Relaxed structures from a DFT study of the aqueous cleavage of the Si-O bond of SiH(OH)2-OSiH3 (a cluster model of hydrogen silsesquioxane) by H3PO4; 3 further explicit waters

They can include metastable forms and fragments. Learned potentials proposed many of the starting structures.

The reactants' complex (15 H, 10 O, 1 P and 2 Si atoms, singlet), relaxed in B3LYP-D4 in a continuum of water:
28
pbc="F F F"
O -0.067 -0.553 -1.725
Si 1.128 0.561 -1.972
O 2.376 0.335 -0.95
O 0.388 1.995 -1.784
Si -0.032 3.365 -0.977
O -1.852 -1.303 1.715
P -1.959 0.149 1.143
O -2.208 0.076 -0.404
O -3.385 0.662 1.602
O -0.827 1.027 1.542
O 1.685 0.096 1.625
O 0.572 -3.086 -1.099
O 0.453 -2.367 1.592
H 0.177 -1.501 -1.548
H 1.669 0.468 -3.335
H 2.192 0.265 0.027
H -1.475 3.326 -0.651
H 0.77 3.5 0.261
H 0.238 4.521 -1.866
H -0.912 -1.745 1.675
H -1.39 -0.172 -0.946
H -3.484 0.79 2.561
H 0.788 0.521 1.672
H 2.218 0.489 2.332
H 1.423 -3.403 -1.444
H -0.079 -3.754 -1.371
H 1.043 -1.58 1.66
H 0.549 -2.682 0.665

The products' complex (15 H, 10 O, 1 P and 2 Si atoms, singlet), relaxed in B3LYP-D4 in a continuum of water:
28
pbc="F F F"
O 2.093 0.436 -1.548
Si 2.006 0.213 0.082
O 1.673 -1.326 0.484
O -0.604 -1.949 -0.792
Si -0.9 -2.328 -2.378
O -1.088 2.455 -0.624
P -0.764 1.483 0.548
O -1.059 2.341 1.809
O -1.492 0.179 0.508
O 0.799 1.253 0.529
O -0.652 1.081 3.991
O 0.007 1.768 -2.83
O -0.523 -1.32 2.713
H 2.659 -0.141 -2.085
H 3.218 0.626 0.788
H 0.897 -1.737 0.018
H -2.191 -3.047 -2.518
H -0.945 -1.102 -3.215
H 0.21 -3.204 -2.814
H -0.699 2.185 -1.54
H 0.195 1.334 4.392
H -1.059 -1.169 -0.372
H -0.9 1.863 2.713
H -0.521 0.158 3.648
H 0.784 1.258 -2.504
H -0.533 1.122 -3.313
H 0.367 -1.509 2.369
H -0.98 -0.922 1.94

An intermediate (15 H, 10 O, 1 P and 2 Si atoms, singlet), relaxed in B3LYP-D4 in a continuum of water:
28
pbc="F F F"
O 0.391 -1.04 2.495
Si -0.197 -1.463 0.968
O -1.691 -0.841 0.411
O 0.825 -2.142 -0.151
Si 1.969 -1.618 -1.217
O 0.568 2.348 -1.022
P 0.088 1.683 0.284
O 0.685 2.586 1.392
O -1.484 1.748 0.353
O 0.511 0.236 0.414
O 0.851 1.371 3.603
O -1.913 -0.59 -2.391
O -0.383 1.471 -3.166
H 0.216 -1.728 3.155
H -0.793 -2.769 1.422
H -2.45 -1.399 0.642
H 1.393 -0.744 -2.265
H 2.52 -2.833 -1.867
H 3.076 -0.908 -0.532
H -1.613 -1.434 -2.761
H 0.74 2.147 2.335
H -1.85 0.815 0.394
H 0.672 0.449 3.273
H 0.119 1.58 4.205
H -0.936 0.677 -2.916
H -1.829 -0.697 -1.418
H 0.177 1.975 -1.927
H 0.338 1.121 -3.714

An intermediate (15 H, 10 O, 1 P and 2 Si atoms, singlet), relaxed in B3LYP-D4 in a continuum of water:
28
pbc="F F F"
O 1.288 -0.367 -1.579
Si 0.782 -1.163 -0.209
O 2.37 -0.285 0.714
O -0.567 -1.902 -0.973
Si -0.731 -2.763 -2.374
O -1.718 1.559 0.05
P -1.598 0.316 0.993
O -1.939 0.687 2.384
O -2.535 -0.831 0.441
O -0.138 -0.236 0.854
O 0.149 2.045 3.582
O -0.798 1.319 -2.351
O 1.999 2.14 1.59
H 2.128 0.113 -1.523
H 1.416 -2.386 0.293
H 2.734 -0.803 1.45
H -1.933 -3.618 -2.24
H -0.904 -1.849 -3.529
H 0.467 -3.609 -2.596
H -1.401 1.456 -0.918
H 1.305 2.146 2.301
H -2.022 -1.407 -0.19
H -0.647 1.596 3.211
H -0.161 2.919 3.864
H -0.016 0.73 -2.242
H -1.396 0.84 -2.946
H 2.228 0.66 1.063
H 1.641 2.694 0.879

An intermediate (15 H, 10 O, 1 P and 2 Si atoms, singlet), relaxed in B3LYP-D4 in a continuum of water:
28
pbc="F F F"
O -1.934 -1.073 -1.721
Si -0.418 -1.052 -0.871
O 0.467 -0.534 -2.187
O 1.328 -0.987 0.04
Si 2.87 -0.937 -0.636
O -0.959 2.676 -0.144
P -1.796 1.419 0.273
O -2.881 1.172 -0.846
O -2.376 1.614 1.623
O -0.833 0.186 0.202
O -0.999 0.278 3.603
O 1.129 -1.024 2.561
O 0.689 2.283 -2.106
H -2.517 -1.817 -1.507
H -0.494 -2.427 -0.362
H 0.008 -0.618 -3.038
H 3.004 -2.018 -1.633
H 3.8 -1.16 0.494
H 3.125 0.384 -1.248
H -0.321 2.552 -0.931
H -2.705 0.301 -1.331
H 0.741 1.306 -2.191
H -1.621 -0.342 4.014
H -1.527 0.755 2.919
H 1.243 -1.004 1.076
H 0.322 -0.559 2.92
H 1.584 2.562 -1.855
H 1.069 -1.937 2.884
